Relaxed surfaces of Mn2Sb (P4/nmm)

Miller indices refer to the conventional cell with roughly a = 4.1 Å, c = 6.6 Å. A slab's termination, or an adsorbate's site, needn't be the most stable one. Unless it was free, the lattice is the bulk crystal's, which may come from another functional.

A (001) slab (8 Mn and 4 Sb atoms, net moment 3.7 μB), relaxed in r2SCAN:
12
Lattice="4.1691 0 0 0 4.1691 0 0 0 24.5375" pbc="T T F"
Sb 3.127 3.127 7.088
Mn 1.042 1.042 7.267
Mn 3.127 1.042 9.005
Mn 1.042 3.127 9.005
Sb 1.042 1.042 10.828
Mn 3.127 3.127 10.904
Mn 1.042 1.042 13.634
Sb 3.127 3.127 13.709
Mn 3.127 1.042 15.532
Mn 1.042 3.127 15.532
Mn 3.127 3.127 17.271
Sb 1.042 1.042 17.449

A (001) slab with H added as an adsorbate (1 H, 32 Mn and 16 Sb atoms, net moment 13.9 μB), relaxed in r2SCAN with the first 24 atoms held:
49
Lattice="8.3382 0 0 0 8.3382 0 0 0 24.5375" pbc="T T F"
Sb 3.127 3.127 5.838
Sb 7.296 3.127 5.838
Sb 3.127 7.296 5.838
Sb 7.296 7.296 5.838
Mn 1.042 1.042 6.017
Mn 5.211 1.042 6.017
Mn 1.042 5.211 6.017
Mn 5.211 5.211 6.017
Mn 3.127 1.042 7.755
Mn 7.296 1.042 7.755
Mn 1.042 3.127 7.755
Mn 5.211 3.127 7.755
Mn 3.127 5.211 7.755
Mn 7.296 5.211 7.755
Mn 1.042 7.296 7.755
Mn 5.211 7.296 7.755
Sb 1.042 1.042 9.578
Sb 5.211 1.042 9.578
Sb 1.042 5.211 9.578
Sb 5.211 5.211 9.578
Mn 3.127 3.127 9.654
Mn 7.296 3.127 9.654
Mn 3.127 7.296 9.654
Mn 7.296 7.296 9.654
Mn 1.046 1.046 12.385
Mn 5.207 1.046 12.385
Sb 3.127 3.127 12.445
Mn 1.046 5.207 12.385
Mn 5.207 5.207 12.385
Sb 7.296 7.296 12.448
Sb 7.296 3.127 12.456
Sb 3.127 7.296 12.456
Mn 7.296 1.042 14.277
Mn 3.127 1.06 14.303
Mn 1.06 3.127 14.303
Mn 5.193 3.127 14.303
Mn 3.127 5.193 14.303
Mn 7.296 5.212 14.277
Mn 1.042 7.296 14.277
Mn 5.212 7.296 14.277
Mn 7.296 3.127 16.039
Mn 3.127 7.296 16.039
Mn 7.296 7.296 16.028
Sb 1.032 1.032 16.192
Sb 5.221 1.032 16.192
Sb 1.032 5.221 16.192
Sb 5.221 5.221 16.192
Mn 3.127 3.127 16.283
H 3.127 3.127 17.923

A (001) slab with Cl added as an adsorbate (1 Cl, 32 Mn and 16 Sb atoms, net moment 14 μB), relaxed in r2SCAN with the first 24 atoms held:
49
Lattice="8.3382 0 0 0 8.3382 0 0 0 24.5375" pbc="T T F"
Sb 3.127 3.127 5.838
Sb 7.296 3.127 5.838
Sb 3.127 7.296 5.838
Sb 7.296 7.296 5.838
Mn 1.042 1.042 6.017
Mn 5.211 1.042 6.017
Mn 1.042 5.211 6.017
Mn 5.211 5.211 6.017
Mn 3.127 1.042 7.755
Mn 7.296 1.042 7.755
Mn 1.042 3.127 7.755
Mn 5.211 3.127 7.755
Mn 3.127 5.211 7.755
Mn 7.296 5.211 7.755
Mn 1.042 7.296 7.755
Mn 5.211 7.296 7.755
Sb 1.042 1.042 9.578
Sb 5.211 1.042 9.578
Sb 1.042 5.211 9.578
Sb 5.211 5.211 9.578
Mn 3.127 3.127 9.654
Mn 7.296 3.127 9.654
Mn 3.127 7.296 9.654
Mn 7.296 7.296 9.654
Mn 1.053 1.053 12.383
Mn 5.201 1.053 12.383
Mn 1.053 5.201 12.383
Mn 5.201 5.201 12.383
Sb 7.296 7.296 12.433
Sb 3.127 3.127 12.466
Sb 7.296 3.127 12.453
Sb 3.127 7.296 12.453
Mn 7.296 1.04 14.254
Mn 3.127 1.058 14.323
Mn 1.058 3.127 14.323
Mn 5.196 3.127 14.323
Mn 3.127 5.196 14.323
Mn 7.296 5.213 14.254
Mn 1.04 7.296 14.254
Mn 5.213 7.296 14.254
Mn 7.296 7.296 16.017
Mn 7.296 3.127 16.052
Mn 3.127 7.296 16.052
Sb 1.011 1.011 16.172
Sb 5.242 1.011 16.172
Sb 1.011 5.242 16.172
Sb 5.242 5.242 16.172
Mn 3.127 3.127 16.369
Cl 3.127 3.127 18.607

A (001) slab (32 Mn and 16 Sb atoms, net moment 14.6 μB), relaxed in r2SCAN with the first 24 atoms held:
48
Lattice="8.3382 0 0 0 8.3382 0 0 0 24.5375" pbc="T T F"
Sb 3.127 3.127 5.838
Sb 7.296 3.127 5.838
Sb 3.127 7.296 5.838
Sb 7.296 7.296 5.838
Mn 1.042 1.042 6.017
Mn 5.211 1.042 6.017
Mn 1.042 5.211 6.017
Mn 5.211 5.211 6.017
Mn 3.127 1.042 7.755
Mn 7.296 1.042 7.755
Mn 1.042 3.127 7.755
Mn 5.211 3.127 7.755
Mn 3.127 5.211 7.755
Mn 7.296 5.211 7.755
Mn 1.042 7.296 7.755
Mn 5.211 7.296 7.755
Sb 1.042 1.042 9.578
Sb 5.211 1.042 9.578
Sb 1.042 5.211 9.578
Sb 5.211 5.211 9.578
Mn 3.127 3.127 9.654
Mn 7.296 3.127 9.654
Mn 3.127 7.296 9.654
Mn 7.296 7.296 9.654
Mn 1.044 1.044 12.383
Mn 5.21 1.044 12.383
Mn 1.044 5.21 12.383
Mn 5.21 5.21 12.383
Sb 3.127 3.127 12.46
Sb 7.296 3.127 12.46
Sb 3.127 7.296 12.46
Sb 7.296 7.296 12.458
Mn 3.127 1.042 14.283
Mn 7.296 1.041 14.281
Mn 1.042 3.127 14.283
Mn 5.212 3.127 14.283
Mn 3.127 5.212 14.283
Mn 7.296 5.212 14.281
Mn 1.041 7.296 14.281
Mn 5.212 7.296 14.281
Mn 3.127 3.127 16.034
Mn 7.296 3.127 16.027
Mn 3.127 7.296 16.027
Mn 7.296 7.296 16.028
Sb 1.042 1.042 16.199
Sb 5.212 1.042 16.199
Sb 1.042 5.212 16.199
Sb 5.212 5.212 16.199
